Relaxed structures: Cmcm InBr(010) on I4/mmm Rb2CaH4(001)

1 cell of InBr(010) on 1 of Rb2CaH4(001), with [001] along [010]; the film is strained by −0.9% and −1.8% in the plane and +1.3% along its normal. The learned potential PET-MAD placed the film on the substrate, for up to three pairs of terminations. DFT then relaxed up to 6 Å on each side of the interface, with the rest of the substrate held and the rest of the film rigid, and the same atoms of each slab alone.

The interface (8 Br, 3 Ca, 12 H, 8 In and 6 Rb atoms), relaxed in r2SCAN+rVV10:
37
Lattice="4.459 0 0 0 4.459 0 0 0 57.6" pbc="T T F"
H 0 4.451 6.712
Rb 2.23 2.224 6.808
H 2.227 0.002 9.021
Ca 4.458 0.001 9.004
H 0.004 2.231 9.024
Rb 2.229 2.229 11.178
H 0 0 11.301
H 2.229 2.229 14.054
Rb 0 0 14.178
H 2.229 0 16.356
H 0 2.229 16.356
Ca 2.229 2.229 16.356
Rb 0 0 18.534
H 2.229 2.229 18.658
H 0 0 21.411
Rb 2.229 2.229 21.534
Ca 0.012 0.003 23.695
H 2.238 0.005 23.693
H 0.025 2.232 23.681
Rb 2.235 2.196 25.882
H 0.008 0.037 26
In 4.454 3.504 28.552
Br 2.22 0.985 29.152
Br 4.435 3.306 31.656
In 2.173 1.09 32.27
In 4.408 1.053 34.832
Br 2.184 3.284 35.461
Br 4.414 1.052 37.838
In 2.181 3.289 38.468
In 4.408 3.283 41.022
Br 2.184 1.054 41.65
Br 4.414 3.281 44.028
In 2.181 1.059 44.658
In 4.404 1.039 47.237
Br 2.191 3.277 47.87
Br 4.421 1.041 50.238
In 2.191 3.27 50.888

The strained slab of Cmcm InBr(010) alone (8 Br and 8 In atoms), relaxed in r2SCAN+rVV10:
16
Lattice="4.459 0 0 0 4.459 0 0 0 35.84" pbc="T T F"
In 4.414 3.27 6.78
Br 2.182 1.048 7.428
Br 4.412 3.283 9.794
In 2.177 1.053 10.426
In 4.408 1.053 13.004
Br 2.184 3.284 13.633
Br 4.414 1.052 16.01
In 2.181 3.289 16.64
In 4.408 3.283 19.193
Br 2.184 1.054 19.822
Br 4.414 3.281 22.2
In 2.181 1.059 22.829
In 4.404 1.039 25.409
Br 2.191 3.277 26.042
Br 4.421 1.041 28.41
In 2.191 3.27 29.06
